Relaxed structures: Fm-3m ZrN(100) on I4/mmm SrGa4(112)

4 cells of ZrN(100) on 1 of SrGa4(112), with [01-1] along [11-1]; the film is strained by −3.8% and −4.8% in the plane and +1.4% along its normal. The learned potential PET-MAD placed the film on the substrate, for up to three pairs of terminations. DFT then relaxed up to 6 Å on each side of the interface, with the rest of the substrate held and the rest of the film rigid, and the same atoms of each slab alone.

The interface (20 Ga, 24 N, 5 Sr and 24 Zr atoms), relaxed in r2SCAN+rVV10:
73
Lattice="6.1659 0 0 0 6.2299 0 0 0 40.32" pbc="T T F"
Ga 1.331 3.114 7.217
Sr 0.036 0 7.594
Ga 3.107 1.347 7.619
Ga 3.106 4.88 7.615
Ga 5.002 3.116 7.988
Ga 2.545 6.225 9.843
Ga 4.502 1.644 10.271
Ga 4.503 4.585 10.272
Sr 1.429 3.112 10.442
Ga 0.278 6.229 10.944
Ga 4.097 3.115 12.423
Sr 3.019 0 13.054
Ga 6.102 1.558 13.054
Ga 6.102 4.672 13.054
Ga 1.94 3.115 13.685
Ga 5.715 0.001 15.149
Sr 4.604 3.117 15.68
Ga 1.531 1.626 15.815
Ga 1.531 4.607 15.814
Ga 3.481 0.002 16.345
Ga 1.139 3.119 18.089
Sr 6.13 0.004 18.315
Ga 3.061 1.397 18.564
Ga 3.061 4.841 18.565
Ga 4.951 3.118 18.838
N 6.139 0.005 21.141
Zr 1.535 1.57 21.276
Zr 4.586 1.58 21.287
Zr 1.535 4.67 21.277
Zr 4.586 4.66 21.287
N 3.039 3.12 21.468
N 3.056 0.005 21.556
N 0.015 3.12 21.55
N 1.523 1.561 23.632
N 4.607 1.563 23.645
N 1.523 4.679 23.632
N 4.607 4.678 23.645
Zr 3.065 0.005 23.742
Zr 6.145 0.005 23.709
Zr 3.063 3.12 23.712
Zr 6.148 3.12 23.736
N 3.067 0.005 26.05
N 6.15 0.005 26.05
Zr 1.525 1.563 26.05
Zr 4.608 1.563 26.05
N 3.067 3.12 26.05
N 6.15 3.12 26.05
Zr 1.525 4.678 26.05
Zr 4.608 4.678 26.05
Zr 3.067 0.005 28.371
Zr 6.15 0.005 28.371
N 1.525 1.563 28.371
N 4.608 1.563 28.371
Zr 3.067 3.12 28.371
Zr 6.15 3.12 28.371
N 1.525 4.678 28.371
N 4.608 4.678 28.371
N 3.067 0.004 30.713
N 6.151 0.004 30.713
Zr 1.524 1.561 30.674
Zr 4.607 1.561 30.674
N 3.067 3.119 30.713
N 6.151 3.119 30.713
Zr 1.524 4.676 30.674
Zr 4.607 4.676 30.674
Zr 3.067 0.005 32.901
Zr 6.15 0.005 32.901
Zr 3.067 3.12 32.901
Zr 6.15 3.12 32.901
N 1.528 1.563 33.145
N 4.611 1.563 33.145
N 1.528 4.678 33.145
N 4.611 4.678 33.145

The strained slab of Fm-3m ZrN(100) alone (24 N and 24 Zr atoms), relaxed in r2SCAN+rVV10:
48
Lattice="6.1659 0 0 0 6.2299 0 0 0 25.6" pbc="T T F"
N 3.067 0.007 6.881
N 6.15 0.007 6.881
N 3.067 3.122 6.881
N 6.15 3.122 6.881
Zr 1.526 1.565 7.088
Zr 4.609 1.565 7.088
Zr 1.526 4.679 7.088
Zr 4.609 4.679 7.088
Zr 3.067 0.007 9.314
Zr 6.15 0.007 9.314
N 1.526 1.564 9.312
N 4.609 1.564 9.312
Zr 3.067 3.122 9.315
Zr 6.15 3.122 9.314
N 1.526 4.679 9.312
N 4.609 4.679 9.312
N 3.067 0.007 11.639
N 6.15 0.007 11.639
Zr 1.526 1.564 11.639
Zr 4.609 1.564 11.639
N 3.067 3.122 11.639
N 6.15 3.122 11.639
Zr 1.526 4.679 11.639
Zr 4.609 4.679 11.639
Zr 3.067 0.007 13.961
Zr 6.15 0.007 13.961
N 1.526 1.564 13.961
N 4.609 1.564 13.961
Zr 3.067 3.122 13.961
Zr 6.15 3.122 13.961
N 1.526 4.679 13.961
N 4.609 4.679 13.961
N 3.068 0.005 16.303
N 6.151 0.005 16.303
Zr 1.525 1.563 16.264
Zr 4.608 1.563 16.264
N 3.068 3.12 16.303
N 6.151 3.12 16.303
Zr 1.525 4.678 16.264
Zr 4.608 4.678 16.264
Zr 3.068 0.007 18.49
Zr 6.151 0.007 18.49
Zr 3.068 3.122 18.49
Zr 6.151 3.122 18.49
N 1.528 1.565 18.735
N 4.611 1.565 18.735
N 1.528 4.68 18.735
N 4.611 4.68 18.735
